Relaxed surfaces of Co2Si (Pnma)

Miller indices refer to the conventional cell with roughly a = 4.9 Å, b = 3.7 Å, c = 7.1 Å. A slab's termination, or an adsorbate's site, needn't be the most stable one. Unless it was free, the lattice is the bulk crystal's, which may come from another functional.

A (013) slab with OH added as an adsorbate (Co32HOSi16, net moment 23.8 μB), relaxed in RPBE with the first 24 atoms held:
50
Lattice="4.9327 0 0 0 13.271 0 0 0 20.4004" pbc="T T F"
Si 1.492 1.601 5.805
Co 0.96 3.875 5.837
Si 0.974 8.237 5.805
Co 1.506 10.511 5.837
Co 2.282 6.085 5.926
Co 0.184 12.721 5.926
Co 4.048 1.822 6.035
Si 3.556 4.12 6.035
Co 3.351 8.458 6.035
Si 3.843 10.755 6.035
Co 4.733 6.255 6.14
Co 2.666 12.891 6.14
Co 2.293 2.887 7.74
Co 0.173 9.523 7.74
Si 0.96 5.133 7.814
Si 1.506 11.769 7.814
Co 0.825 0.73 7.871
Co 1.642 7.365 7.871
Si 3.429 0.87 8.046
Si 3.97 7.505 8.046
Co 4.748 3.114 8.112
Co 3.313 5.294 8.101
Co 2.651 9.75 8.112
Co 4.087 11.929 8.101
Si 0.964 1.991 9.848
Co 1.616 4.203 9.801
Co 0.179 6.385 9.786
Si 1.476 8.604 9.827
Co 0.833 10.827 9.795
Co 2.29 13.012 9.789
Co 3.291 2.13 10.026
Co 4.106 8.781 10.045
Si 3.975 4.358 10.082
Si 3.451 11.017 10.113
Co 2.631 6.597 10.16
Co 4.756 13.245 10.161
Co 2.21 9.817 11.678
Si 1.174 12.027 11.746
Co 0.201 3.236 11.764
Co 1.575 1.053 11.854
Si 1.376 5.374 11.871
Co 0.865 7.669 11.867
Co 2.656 3.408 11.973
Si 3.959 1.245 12.081
Co 3.97 5.604 12.058
Si 3.437 7.869 12.073
Co 4.702 10.093 12.136
Co 3.416 12.254 12.143
O 4.003 11.163 13.648
H 3.254 10.722 14.086
